Relaxed point defects in SnTiO3 (P4mm)

Each is one defect in a periodic cell, named by the atoms that it adds and removes. Nearby atoms may have rearranged, and its site needn't be the most stable one. Unless it was free, the lattice is the bulk crystal's, which may come from another functional.

One O vacancy (O35Sn12Ti12, charge +2), loosely relaxed in r2SCAN:
59
Lattice="7.6109 -3.8054 4.5785 3.8054 7.6109 -4.5785 -3.8054 7.6109 4.5785" pbc="T T T"
Ti 5.706 5.761 -2.705
O 5.666 5.659 -0.966
O 1.959 5.802 -0.897
O 1.935 9.543 -0.943
O 1.896 1.899 -0.789
Sn 4.001 4.009 -0.135
Sn 7.6 3.813 -0.007
Sn 3.768 7.638 -0.013
Sn 7.571 7.577 0.009
Sn 0.033 11.374 -0.002
Sn 3.765 11.376 -0.016
Ti 1.906 1.916 1.094
O 3.801 1.881 1.343
O 5.708 3.825 1.337
O -0.033 5.728 1.315
O 3.828 5.748 1.296
O 7.607 5.733 1.348
O 1.922 7.62 1.305
O 1.917 11.397 1.318
O -0.017 13.286 1.335
O 1.885 -0.003 1.362
O -0.002 1.922 1.354
O 7.602 1.89 1.371
O 1.935 3.808 1.365
O 9.516 3.795 1.359
O -0.029 9.492 1.411
O 3.82 9.515 1.428
O 5.717 7.629 1.469
Ti 5.655 1.894 1.87
Ti 1.891 5.662 1.859
Ti 9.561 5.715 1.907
Ti 9.489 1.893 1.955
Ti 5.716 5.733 1.979
Ti 1.923 9.504 1.958
Ti 5.711 9.512 2.043
O 5.732 1.809 3.611
O 1.85 5.769 3.598
O 5.641 -1.819 3.682
O -1.877 5.596 3.686
O 5.639 5.623 3.703
O 1.933 9.482 3.685
O 5.765 9.563 3.781
Sn 7.377 0.203 4.419
Sn 0.217 7.416 4.423
Sn 7.437 11.242 4.499
Sn 3.84 3.845 4.594
Sn 7.613 3.848 4.555
Sn 3.833 7.618 4.576
O 5.674 0.029 5.869
O 0.016 5.673 5.872
O 1.918 7.57 5.88
O 3.784 1.912 6.006
O 1.918 3.785 6.023
O 5.675 3.821 5.96
O 3.82 5.677 5.955
O 5.695 7.568 6.023
Ti 5.671 1.911 6.538
Ti 1.9 5.672 6.536
Ti 5.713 5.715 6.561

One Ti vacancy (O36Sn12Ti11, charge -4), loosely relaxed in r2SCAN:
59
Lattice="7.6109 -3.8054 4.5785 3.8054 7.6109 -4.5785 -3.8054 7.6109 4.5785" pbc="T T T"
Ti 5.753 5.702 -2.691
O 1.845 5.669 -0.998
O 5.818 5.869 -0.94
O 1.986 9.54 -0.879
Sn 4.262 7.9 -0.293
Sn 3.607 3.669 0.041
Sn 7.595 3.736 -0.032
Sn 0.023 7.553 0.02
Sn 0.037 11.436 -0.044
Sn 0.127 0.119 0.091
Sn 0.135 3.707 0.117
O 1.886 -0.116 1.267
O 7.621 1.833 1.272
O -0.173 1.889 1.327
O 3.953 1.948 1.296
O 1.904 3.937 1.295
O -0.016 5.669 1.342
O 7.601 5.747 1.296
O -0.004 9.582 1.269
O 1.875 11.426 1.348
O -0.012 13.337 1.345
O 5.856 3.805 1.407
O 9.415 3.793 1.379
O 1.77 7.611 1.424
O 5.7 7.606 1.38
O 3.766 9.518 1.371
O 3.829 5.682 1.462
Ti 5.729 1.905 1.905
Ti 9.515 1.89 1.87
Ti 1.953 5.74 1.943
Ti 5.674 5.698 1.936
Ti 1.893 9.5 1.882
Ti 5.729 9.515 1.885
Ti 9.49 5.703 1.955
O 5.502 -1.78 3.606
O -1.96 5.69 3.613
O 1.942 9.54 3.606
O 5.681 9.512 3.623
O -1.795 9.615 3.576
O 5.63 1.928 3.656
O 1.932 5.618 3.687
O 5.726 5.736 3.659
O 1.772 2.005 4.141
Sn 3.471 3.282 4.171
Sn 3.964 -0.23 4.43
Sn 0.12 3.673 4.461
Sn 3.802 7.547 4.529
Sn -0.122 7.746 4.649
O 5.738 7.614 5.837
O 5.64 0.003 5.949
O 0.006 5.751 5.923
O 1.906 7.617 5.897
O 3.809 2.006 5.957
O 1.858 3.848 5.978
O 5.846 3.823 5.993
O 3.807 5.818 6.021
Ti 1.9 5.722 6.447
Ti 5.689 5.688 6.411
Ti 5.692 1.927 6.476

One Sn vacancy (O36Sn11Ti12, charge -2), relaxed in r2SCAN:
59
Lattice="7.6109 -3.8054 4.5785 3.8054 7.6109 -4.5785 -3.8054 7.6109 4.5785" pbc="T T T"
Ti 5.67 5.758 -2.667
O 1.933 1.96 -0.944
O 1.891 5.71 -0.945
O 5.733 5.728 -0.938
O 1.896 9.512 -0.935
Sn 3.789 3.781 -0.064
Sn 7.694 3.817 -0.017
Sn 3.822 7.616 -0.031
O 3.818 1.949 1.293
O 7.597 1.852 1.308
O 1.944 3.81 1.292
O 5.749 3.811 1.332
O -0.005 5.688 1.329
O 3.816 5.723 1.32
O 7.608 5.756 1.314
O 1.897 7.606 1.324
O 5.708 7.62 1.333
O -0.006 9.53 1.337
O 3.812 9.489 1.337
O 1.943 11.406 1.324
O 2.048 0.001 1.451
O 0.002 2.031 1.452
O 9.373 3.807 1.464
O 0 13.188 1.464
Ti 1.867 1.863 1.899
Ti 5.705 1.906 1.887
Ti 9.554 1.948 1.903
Ti 1.905 5.689 1.879
Ti 5.722 5.707 1.892
Ti 9.561 5.669 1.912
Ti 1.903 9.523 1.894
Ti 5.711 9.514 1.933
O 5.652 -1.858 3.645
O 1.932 1.931 3.626
O 5.697 1.929 3.61
O 1.902 5.65 3.601
O -1.859 5.651 3.644
O 5.716 5.691 3.615
O 1.905 9.519 3.616
O 5.672 9.461 3.653
Sn 3.835 -0.029 4.53
Sn -0.036 3.831 4.528
Sn 7.614 3.804 4.539
Sn 3.825 7.636 4.548
Sn 7.613 -0.089 4.558
Sn 3.79 3.794 4.555
Sn -0.067 7.607 4.568
Sn 7.609 7.697 4.569
O 5.677 0.013 5.9
O 3.803 1.917 5.94
O 1.909 3.794 5.943
O 5.721 3.803 5.934
O 0.008 5.663 5.888
O 3.791 5.694 5.931
O 1.868 7.597 5.916
O 5.669 7.595 5.892
Ti 5.707 1.893 6.502
Ti 1.889 5.702 6.502
Ti 5.7 5.714 6.494

One interstitial O atom (O37Sn12Ti12, charge -2), loosely relaxed in r2SCAN:
61
Lattice="7.6109 -3.8054 4.5785 3.8054 7.6109 -4.5785 -3.8054 7.6109 4.5785" pbc="T T T"
Ti 5.708 5.945 -2.568
O 5.506 7.607 -1.541
O 5.886 5.303 -0.878
O 1.964 5.609 -0.93
O 1.944 9.573 -0.923
Sn 7.327 3.852 -0.145
Sn 3.665 11.496 -0.062
Sn 0.047 3.749 -0.006
Sn 3.636 3.717 -0.041
Sn 7.555 7.548 -0.023
Sn 0.008 7.619 0.039
Sn 3.817 7.599 -0.013
Sn 0.063 11.47 -0.036
O 1.926 0.002 0.757
O 1.888 3.78 1.315
O 0.017 5.65 1.281
O 0.024 9.58 1.278
O 1.903 11.448 1.32
O 0.052 13.375 1.343
O 0.042 1.836 1.355
O 3.76 1.835 1.396
O 3.795 5.681 1.411
O 7.588 5.71 1.414
O 5.676 7.596 1.356
O 3.793 9.529 1.368
O 7.601 1.801 1.462
O 5.735 3.764 1.459
O 9.594 3.794 1.454
O 1.793 7.609 1.501
Ti 9.505 1.928 1.922
Ti 1.902 5.668 1.915
Ti 9.502 5.687 1.928
Ti 5.691 9.523 1.925
Ti 1.907 9.569 1.91
Ti 1.891 1.653 2.022
Ti 5.696 1.88 1.999
Ti 5.687 5.689 1.988
O -1.819 5.581 3.537
O -1.779 9.684 3.547
O 5.697 9.458 3.642
O 1.954 9.714 3.646
O 5.637 -1.86 3.663
O 5.676 1.862 3.721
O 2.007 2.326 3.705
O 1.928 5.515 3.653
O 5.708 5.771 3.704
Sn 3.504 3.743 4.4
Sn 0.018 7.62 4.429
Sn 3.844 7.647 4.601
O 5.769 7.654 5.845
O 5.767 -0.049 5.929
O 3.782 1.895 5.943
O -0.041 5.792 5.928
O 1.862 7.626 5.922
O 1.914 3.85 5.989
O 5.854 3.816 6.022
O 3.798 5.826 6.006
Ti 5.7 1.887 6.399
Ti 5.709 5.721 6.409
Ti 1.887 5.748 6.52
Sn 3.74 3.797 9.056

One interstitial Ti atom (O36Sn12Ti13, charge +4), loosely relaxed in r2SCAN:
61
Lattice="7.6109 -3.8054 4.5785 3.8054 7.6109 -4.5785 -3.8054 7.6109 4.5785" pbc="T T T"
O 5.681 5.719 -1.18
O 1.943 6.027 -0.952
Ti 5.71 7.585 -0.983
O 1.947 9.144 -0.933
O 1.886 1.899 -0.698
Sn 7.554 3.824 -0.072
Sn 3.901 3.901 -0.079
Sn 3.227 7.588 -0.075
Sn 0.036 3.923 -0.034
O 5.731 7.604 1.069
O -0.028 1.87 1.241
O 3.832 1.966 1.237
O 9.487 3.802 1.222
O -0.06 13.363 1.246
O 7.598 1.933 1.328
O 1.884 3.878 1.335
O 5.72 3.874 1.315
O 7.664 5.75 1.321
O 1.916 11.342 1.331
O 3.758 5.774 1.368
O 1.793 7.605 1.405
O 3.764 9.436 1.36
O -0.077 9.49 1.448
O -0.045 5.735 1.498
Ti 1.886 13.187 1.539
O 1.948 -0.003 1.628
Ti 1.905 1.993 1.586
Ti 5.703 1.908 1.845
Ti 5.715 5.798 1.846
Ti 9.492 1.927 1.889
Ti 9.524 5.631 1.909
Ti 5.703 9.404 1.87
Ti 1.894 5.687 2.041
Ti 1.863 9.542 1.989
O 1.894 1.867 3.417
O 5.613 -1.593 3.612
O 5.633 1.626 3.591
O 5.741 5.983 3.573
O 5.739 9.246 3.599
O 1.862 9.57 3.723
O 1.925 5.65 3.77
O -1.934 5.786 3.922
Sn 7.385 7.491 4.445
Sn 0.18 7.627 4.434
Sn 7.452 11.379 4.428
Sn 4.383 0.064 4.519
Sn 0.101 3.693 4.53
Sn 3.864 7.586 4.51
Sn 3.821 3.809 4.666
Sn 7.437 3.819 4.681
O 0.023 5.652 5.819
O 1.925 3.73 5.935
O 1.863 7.62 5.864
O 5.806 0.007 6.002
O 3.88 1.831 5.979
O 3.805 5.709 6.006
O 5.694 7.608 5.997
O 5.649 3.806 6.16
Ti 1.88 5.74 6.451
Ti 5.712 1.94 6.746
Ti 5.675 5.729 6.706

One interstitial Ti atom (O36Sn12Ti13, charge +3, atomic moments summing to 0.9 μB), loosely relaxed in r2SCAN:
61
Lattice="7.6109 -3.8054 4.5785 3.8054 7.6109 -4.5785 -3.8054 7.6109 4.5785" pbc="T T T"
O 5.696 5.662 -1.18
O 1.921 5.991 -0.98
Ti 5.723 7.498 -0.853
O 1.927 9.205 -0.943
O 1.87 1.953 -0.771
Sn 3.172 7.594 -0.186
Sn 3.883 3.887 -0.066
Sn 7.546 3.865 -0.069
Sn 0.119 3.843 -0.011
Sn 3.891 11.301 -0.028
O 3.813 1.955 1.247
O 9.524 3.809 1.218
O 5.723 7.585 1.191
O -0.057 13.334 1.24
O -0.018 1.89 1.258
O 7.601 1.943 1.313
O 5.697 3.848 1.307
O 1.887 11.36 1.298
O 1.863 3.853 1.369
O 3.759 5.708 1.398
O 7.631 5.658 1.368
O 1.818 7.611 1.381
O -0.064 9.498 1.413
O 3.771 9.506 1.382
O -0.044 5.74 1.489
Ti 1.9 13.241 1.532
O 1.922 -0.018 1.595
Ti 1.912 1.956 1.729
Ti 5.722 1.923 1.822
Ti 9.493 1.924 1.849
Ti 9.483 5.655 1.892
Ti 5.691 5.778 1.905
Ti 5.711 9.407 1.89
Ti 1.902 5.695 2.033
Ti 1.874 9.556 1.963
O 1.919 1.877 3.516
O 5.632 -1.639 3.607
O 5.66 1.708 3.579
O 5.696 5.935 3.639
O 5.741 9.299 3.619
O 1.812 9.549 3.702
O 1.936 5.706 3.761
O -1.93 5.762 3.903
Sn 4.446 0.12 4.387
Sn 0.175 7.683 4.429
Sn 7.423 7.518 4.462
Sn 3.883 7.56 4.493
Sn 7.501 11.404 4.46
Sn 3.795 3.783 4.653
Sn 7.414 3.795 4.674
O 0.032 5.63 5.831
O 1.946 3.753 5.938
O 1.852 7.63 5.872
O 5.769 0.001 5.985
O 3.884 1.872 5.978
O 3.802 5.726 5.969
O 5.69 7.616 5.966
O 5.667 3.807 6.131
Ti 1.884 5.725 6.433
Ti 5.678 5.729 6.65
Ti 5.705 1.928 6.729

One interstitial Sn atom (O36Sn13Ti12, charge +4), loosely relaxed in r2SCAN:
61
Lattice="7.6109 -3.8054 4.5785 3.8054 7.6109 -4.5785 -3.8054 7.6109 4.5785" pbc="T T T"
O 5.71 5.504 -1.258
O 2.055 6.073 -0.961
Sn 5.703 7.59 -0.982
O 2.042 9.087 -0.918
O 1.871 1.919 -0.733
Sn 3.991 3.938 -0.18
Sn 7.545 3.832 -0.081
Sn 3.234 7.574 -0.001
O -0.037 1.908 1.224
O 3.845 1.957 1.198
O 1.877 3.923 1.24
O 1.904 11.296 1.222
O -0.048 13.341 1.24
O 9.522 3.81 1.251
O 5.714 3.869 1.327
O 3.774 5.805 1.333
O 7.67 5.768 1.339
O 3.784 9.395 1.319
O 1.941 0.007 1.446
O 7.586 1.918 1.389
O 1.797 7.602 1.446
O 5.742 7.593 1.446
O -0.07 9.482 1.429
Ti 1.927 2.072 1.522
O -0.05 5.731 1.493
Ti 1.911 13.118 1.486
Ti 5.674 1.898 1.862
Ti 9.512 1.95 1.882
Ti 9.554 5.612 1.923
Ti 1.883 5.677 2.022
Ti 5.708 5.769 1.966
Ti 5.701 9.419 1.991
Ti 1.873 9.548 1.967
O 1.916 2.087 3.336
O 5.516 -1.516 3.616
O 5.503 1.561 3.603
O 1.959 5.516 3.741
O 5.743 5.802 3.706
O 5.706 9.36 3.725
O 1.921 9.705 3.69
O -1.944 5.779 3.886
Sn 0.196 3.656 4.441
Sn 7.622 0.139 4.521
Sn 7.373 7.488 4.466
Sn 0.078 7.615 4.468
Sn 7.531 11.382 4.457
Sn 4.348 0.031 4.607
Sn 3.77 3.806 4.625
Sn 3.832 7.614 4.567
Sn 7.402 3.843 4.675
O 0.038 5.669 5.784
O 1.854 7.624 5.841
O 5.803 0.006 6.021
O 3.859 1.808 5.97
O 1.912 3.734 5.952
O 3.777 5.727 6.029
O 5.696 7.613 6
O 5.652 3.81 6.141
Ti 1.859 5.747 6.46
Ti 5.705 1.95 6.717
Ti 5.655 5.734 6.676

One interstitial Sn atom (O36Sn13Ti12, charge +2), loosely relaxed in r2SCAN:
61
Lattice="7.6109 -3.8054 4.5785 3.8054 7.6109 -4.5785 -3.8054 7.6109 4.5785" pbc="T T T"
O 5.745 5.483 -1.208
O 1.973 5.921 -0.932
O 1.699 2.097 -0.823
O 2.048 9.152 -0.85
Sn 6.004 7.585 -0.714
Sn 0.315 3.965 -0.167
Sn 3.898 3.984 -0.153
Sn 7.574 3.972 -0.164
Sn 3.864 11.146 -0.147
Sn 3.297 7.53 -0.044
O -0.101 2.035 1.196
O 3.764 1.972 1.162
O 1.9 3.93 1.229
O 5.645 3.894 1.21
O 7.598 1.927 1.346
O 9.6 3.815 1.317
O 3.791 9.404 1.334
O 1.905 11.302 1.252
O -0.064 13.243 1.295
O 5.63 0.022 1.376
O 7.627 5.561 1.394
O 3.769 5.76 1.38
O 1.908 0.029 1.538
O -0.065 5.661 1.486
O 1.839 7.576 1.458
O -0.055 9.51 1.452
Ti 1.847 1.993 1.593
Ti 1.874 13.186 1.556
Ti 5.667 2.029 1.69
O 5.786 7.576 1.671
Ti 9.489 1.972 1.849
Ti 5.732 5.726 2.02
Ti 9.477 5.706 2.001
Ti 5.74 9.444 2.022
Ti 1.874 9.512 1.983
Ti 1.846 5.706 2.068
O 5.59 -2.123 3.448
O 1.852 2.112 3.368
O 5.541 2.123 3.453
O 1.9 9.545 3.717
O 5.783 5.562 3.753
O 1.875 5.715 3.803
O 5.753 9.585 3.753
O -1.996 5.781 3.914
Sn 5.004 0.023 4.154
Sn 3.838 3.668 4.538
Sn 7.469 7.525 4.548
Sn 0.052 7.611 4.503
Sn 7.377 3.826 4.637
Sn 3.8 7.624 4.579
O 1.818 3.7 5.834
O -0.025 5.71 5.783
O 3.783 5.704 5.932
O 3.815 2 6.024
O 5.649 7.605 5.953
O 5.693 3.806 6.081
Ti 1.854 5.582 6.253
O 5.57 -0.011 6.395
Ti 5.636 5.718 6.58
Ti 5.653 1.877 6.754
Sn 3.591 3.87 8.978

One interstitial Sn atom (O36Sn13Ti12, charge +3, atomic moments summing to 0.9 μB), loosely relaxed in r2SCAN:
61
Lattice="7.6109 -3.8054 4.5785 3.8054 7.6109 -4.5785 -3.8054 7.6109 4.5785" pbc="T T T"
O 5.7 5.473 -1.248
O 2.013 6.008 -0.97
Sn 5.715 7.567 -0.924
O 2.014 9.147 -0.907
O 1.837 1.953 -0.753
Sn 3.971 3.969 -0.173
Sn 0.075 3.914 -0.061
Sn 7.56 3.87 -0.089
Sn 3.157 7.564 -0.045
O -0.041 1.943 1.215
O 3.828 1.932 1.213
O 1.873 3.922 1.237
O 1.896 11.287 1.204
O -0.046 13.293 1.235
O 9.564 3.812 1.27
O 5.699 3.866 1.299
O 3.775 5.77 1.328
O 3.791 9.429 1.327
O 7.595 1.927 1.356
O 7.653 5.706 1.351
O -0.066 9.494 1.428
O 1.887 0.004 1.463
Ti 1.921 2.047 1.546
O -0.045 5.729 1.499
O 1.805 7.601 1.475
O 5.748 7.59 1.507
Ti 1.91 13.122 1.496
Ti 5.684 1.931 1.818
Ti 9.507 1.943 1.85
Ti 9.522 5.647 1.923
Ti 1.885 5.682 2.029
Ti 5.72 5.757 1.977
Ti 5.709 9.426 2.005
Ti 1.882 9.538 1.973
O 1.887 2.084 3.355
O 5.551 -1.582 3.615
O 5.542 1.688 3.58
O 5.756 5.714 3.717
O 5.701 9.409 3.736
O 1.926 9.678 3.7
O 1.953 5.553 3.753
O -1.944 5.763 3.888
Sn 0.176 3.603 4.447
Sn 4.44 0.105 4.517
Sn 7.418 7.489 4.484
Sn 0.091 7.608 4.488
Sn 3.766 3.799 4.621
Sn 3.826 7.611 4.559
Sn 7.375 3.839 4.66
O 0.026 5.7 5.812
O 1.875 7.623 5.835
O 1.901 3.74 5.943
O 3.861 1.85 5.97
O 3.785 5.712 6.002
O 5.679 7.6 5.975
O 5.779 0.014 6.056
O 5.671 3.811 6.121
Ti 1.866 5.723 6.447
Ti 5.707 1.94 6.722
Ti 5.658 5.732 6.654
Sn 3.736 3.793 9.06

O in place of one Ti atom (O37Sn12Ti11, charge -2), loosely relaxed in r2SCAN:
60
Lattice="7.6109 -3.8054 4.5785 3.8054 7.6109 -4.5785 -3.8054 7.6109 4.5785" pbc="T T T"
Ti 5.701 5.691 -2.723
O 1.689 5.704 -1.08
O 5.896 5.925 -0.972
O 2.61 9.993 -1.041
Sn 0.182 3.798 -0.21
Sn 7.402 7.517 -0.248
Sn 3.876 7.753 -0.2
Sn 0.193 0.291 -0.13
Sn 7.673 3.955 -0.053
Sn 3.75 3.741 0.105
O -0.142 2.001 1.007
O 1.813 -0.211 1.123
O 1.869 3.977 1.087
O 7.639 1.926 1.197
O -0.028 5.648 1.168
O 3.978 1.965 1.294
O 5.807 3.879 1.326
O 7.653 5.755 1.328
O 5.763 7.602 1.282
O 2.178 11.369 1.31
O 5.769 0.01 1.383
O 9.575 3.846 1.412
O 3.736 9.229 1.407
O 0.012 9.721 1.416
O 0.013 13.03 1.443
O 3.796 5.637 1.622
O 1.675 7.54 1.571
Ti 9.531 1.947 1.798
Ti 9.645 5.851 1.843
Ti 5.769 1.952 1.859
Ti 5.668 9.547 1.882
Ti 1.867 5.624 1.957
Ti 5.715 5.734 1.962
Ti 1.892 9.424 1.96
O 1.605 1.293 3.425
O -2.031 9.447 3.517
O 5.543 -1.865 3.616
O 5.855 2.178 3.608
O 1.427 5.166 3.641
O -1.434 5.255 3.556
O 5.543 9.311 3.638
O 5.804 5.727 3.697
O 2.025 9.505 3.683
O 1.65 2.479 4.277
Sn 3.829 7.828 4.377
Sn 7.623 3.621 4.463
Sn 3.859 3.673 4.464
Sn -0.009 3.908 4.565
Sn 7.536 7.553 4.553
Sn -0.093 7.773 4.659
O 5.642 0.056 5.832
O -0.007 5.793 5.838
O 5.568 7.568 5.79
O 5.866 3.781 5.874
O 3.747 5.441 5.938
O 3.795 2.107 6.074
O 1.514 3.822 6.164
Ti 5.665 5.669 6.344
Ti 5.755 1.802 6.449
Ti 1.889 5.741 6.476

O in place of one Ti atom (O37Sn12Ti11, charge -4), loosely relaxed in r2SCAN:
60
Lattice="7.6109 -3.8054 4.5785 3.8054 7.6109 -4.5785 -3.8054 7.6109 4.5785" pbc="T T T"
Ti 5.66 5.67 -2.637
O 1.836 5.744 -0.977
O 5.821 5.758 -0.903
Sn 4.266 8.579 -0.925
O 1.553 9.228 -0.862
Sn 7.537 7.458 -0.156
Sn 3.695 3.596 -0.02
Sn 0.185 3.658 -0.019
Sn 7.631 3.848 -0.042
O -0.211 1.839 1.058
O 1.971 3.936 1.127
O -0.022 5.512 1.223
O 3.861 9.237 1.166
O 2.221 11.408 1.234
O 1.811 -0.172 1.275
O 3.991 1.919 1.269
O 7.616 1.884 1.288
O 9.579 3.706 1.307
O 7.698 5.569 1.319
O 5.797 3.795 1.447
O 1.648 7.535 1.378
O 0.063 9.752 1.358
O 5.799 0.003 1.476
O 6.052 7.527 1.495
O 0.006 13.081 1.456
O 3.822 5.725 1.716
Ti 2.007 9.428 1.698
Ti 5.713 9.418 1.758
Ti 9.535 1.868 1.883
Ti 1.929 5.685 1.87
Ti 5.721 1.899 1.997
Ti 5.685 5.691 1.973
Ti 9.514 5.824 1.992
O -0.115 2.934 3.189
O 2.187 9.433 3.428
O 5.419 9.359 3.525
O 5.686 -2.149 3.573
O -1.469 5.516 3.615
O 1.512 5.459 3.611
O -1.768 9.673 3.564
O 5.447 1.957 3.743
O 5.939 5.759 3.711
O 2.322 1.715 4.199
Sn 3.634 3.437 4.347
Sn 7.764 3.693 4.387
Sn 7.488 7.482 4.45
Sn 3.816 7.865 4.367
Sn 7.58 -3.724 4.554
Sn 0.017 4.311 4.55
Sn -0.198 7.762 4.669
O 1.656 3.813 5.784
O 5.619 7.588 5.778
O 0.019 5.847 5.934
O 5.496 0.019 5.978
O 6.017 3.804 6.062
O 3.848 5.511 6.078
O 3.867 2.23 6.182
Ti 5.736 5.658 6.388
Ti 5.789 1.91 6.455
Ti 2.022 5.72 6.457

O in place of one Ti atom (O37Sn12Ti11, charge -1, atomic moments summing to 0.8 μB), loosely relaxed in r2SCAN:
60
Lattice="7.6109 -3.8054 4.5785 3.8054 7.6109 -4.5785 -3.8054 7.6109 4.5785" pbc="T T T"
Ti 5.704 5.709 -2.705
O 5.157 8.806 -1.121
O 1.848 5.809 -1.037
O 2.528 10.034 -1.03
O 5.83 5.942 -0.947
Sn 0.204 3.772 -0.201
Sn 7.436 7.485 -0.226
Sn 0.22 0.302 -0.131
Sn 7.708 3.919 -0.039
Sn 3.784 3.678 0.054
Sn 3.855 7.567 0.131
O -0.125 2.025 1.011
O 1.834 -0.205 1.116
O 1.924 3.974 1.089
O 7.643 1.947 1.245
O -0.007 5.669 1.159
O 3.975 1.929 1.281
O 5.758 3.875 1.343
O 7.653 5.76 1.333
O 5.785 7.61 1.315
O 2.189 11.372 1.324
O 9.574 3.863 1.402
O 1.77 7.56 1.397
O 0.018 9.692 1.381
O 0.026 13.047 1.426
O 3.812 5.791 1.472
O 3.751 9.195 1.498
Ti 9.563 1.973 1.82
Ti 5.748 1.931 1.888
Ti 1.828 5.611 1.915
Ti 9.661 5.853 1.854
Ti 5.682 9.566 1.904
Ti 5.758 5.712 1.959
Ti 1.898 9.473 1.953
O -1.449 5.262 3.531
O -2.02 9.461 3.513
O 5.528 -1.854 3.614
O 5.784 2.158 3.636
O 1.406 5.167 3.6
O 5.761 5.692 3.696
O 5.561 9.361 3.664
O 2.003 9.502 3.677
O 1.528 2.378 4.231
Sn 7.635 3.662 4.443
Sn 3.832 7.848 4.402
Sn 3.921 3.68 4.469
Sn -0.028 3.917 4.528
Sn 7.536 7.58 4.535
Sn -0.086 7.745 4.636
O 5.636 0.06 5.793
O 5.851 3.784 5.84
O -0.004 5.789 5.829
O 5.581 7.582 5.812
O 3.754 5.448 5.943
O 1.982 7.613 5.968
O 3.799 2.111 6.076
O 1.52 3.811 6.107
Ti 5.668 5.684 6.336
Ti 5.749 1.807 6.422
Ti 1.891 5.732 6.472

O in place of one Ti atom (O37Sn12Ti11, charge -3, atomic moments summing to 0.9 μB), loosely relaxed in r2SCAN:
60
Lattice="7.6109 -3.8054 4.5785 3.8054 7.6109 -4.5785 -3.8054 7.6109 4.5785" pbc="T T T"
O 1.698 5.731 -1.067
O 5.922 5.902 -1.015
O 2.215 9.462 -1.006
Sn 7.284 7.512 -0.324
Sn 3.709 7.841 -0.323
Sn 0.218 0.275 -0.132
Sn 7.64 3.892 -0.084
Sn 0.094 3.759 -0.024
Sn 3.694 3.735 0.124
O 1.856 -0.189 1.132
O -0.151 1.909 1.112
O 7.617 1.898 1.196
O 1.857 3.971 1.195
O 3.973 1.946 1.295
O 5.803 3.849 1.332
O 9.491 3.786 1.323
O -0.014 5.703 1.261
O 7.617 5.715 1.271
O 5.82 7.615 1.308
O 3.774 9.306 1.296
O 2.127 11.387 1.291
O 5.775 0.02 1.389
O 1.747 7.587 1.443
O 0.014 9.722 1.398
O 0.004 13.078 1.422
O 3.807 5.626 1.572
Ti 9.514 1.919 1.807
Ti 9.529 5.753 1.819
Ti 1.903 13.292 1.812
Ti 5.76 1.945 1.893
Ti 5.707 5.747 1.925
Ti 1.916 9.476 1.887
Ti 5.696 9.522 1.867
Ti 1.9 5.693 1.954
O 1.657 1.235 3.419
O 5.598 -1.868 3.635
O 5.807 2.122 3.642
O -1.662 5.528 3.636
O 5.522 9.302 3.614
O -1.992 9.437 3.56
O 2.063 9.496 3.609
O 1.647 5.384 3.693
O 5.805 5.765 3.655
O 1.829 2.411 4.248
Sn 3.82 7.799 4.39
Sn 7.615 3.613 4.467
Sn 3.888 3.704 4.487
Sn 7.563 7.571 4.525
Sn 0.133 3.973 4.574
Sn -0.075 7.764 4.622
O 0.028 5.793 5.849
O 5.589 7.58 5.797
O 5.853 3.818 5.888
O 5.735 0.032 5.984
O 3.787 5.52 5.962
O 3.818 2.122 6.081
O 1.644 3.838 6.126
Ti 5.687 5.688 6.384
Ti 5.724 1.845 6.495
Ti 1.931 5.757 6.498

O in place of one Sn atom (O37Sn11Ti12, charge -2), loosely relaxed in r2SCAN:
60
Lattice="7.6109 -3.8054 4.5785 3.8054 7.6109 -4.5785 -3.8054 7.6109 4.5785" pbc="T T T"
O 3.796 5.595 -2.913
Ti 5.643 5.807 -2.679
O 2 2.107 -0.952
O 5.856 5.934 -0.939
O 2.02 5.339 -0.8
O 1.817 9.909 -0.819
Sn 8.053 3.717 -0.319
Sn 3.557 3.778 -0.21
Sn 3.968 7.505 -0.09
Sn 0.119 11.448 -0.074
Sn -0.068 3.66 0.081
O 9.714 3.765 0.982
O 7.677 1.919 1.176
O 5.765 3.819 1.238
O -0.024 5.714 1.231
O 7.717 5.716 1.236
O 1.744 7.593 1.191
O 3.797 9.395 1.184
O -0.024 9.513 1.228
O 5.807 7.561 1.281
O 1.953 11.438 1.331
O 1.984 0.044 1.399
O 3.869 1.904 1.4
O 1.947 3.775 1.36
O 3.862 5.784 1.379
O -0.047 2.032 1.668
Ti 5.719 9.51 1.701
Ti 5.796 2.04 1.837
Ti 5.847 5.582 1.831
Ti 1.937 5.716 1.823
Ti 1.952 9.48 1.762
Ti 1.845 1.849 2
Ti 9.518 2.094 2.065
Ti 9.475 5.401 2.091
O 8.608 3.77 3.027
O 5.486 9.53 3.423
O 5.543 -1.845 3.473
O 1.893 5.763 3.542
O 2.111 9.327 3.48
O 6.101 2.314 3.562
O 6.13 5.295 3.555
O -1.903 5.515 3.647
O 1.935 1.798 3.737
Sn 3.904 -0.221 4.407
Sn -0.16 3.858 4.371
Sn 3.852 7.808 4.416
Sn 3.802 3.829 4.543
Sn 7.439 3.788 4.625
Sn -0.034 7.705 4.583
O 1.855 3.812 5.826
O -0.005 5.769 5.79
O 1.994 7.661 5.844
O 5.664 0.021 5.918
O 3.84 2.05 5.943
O 5.809 3.819 5.891
O 3.828 5.585 5.926
O 5.63 7.65 5.964
Ti 1.883 5.739 6.325
Ti 5.669 1.833 6.486
Ti 5.675 5.841 6.467
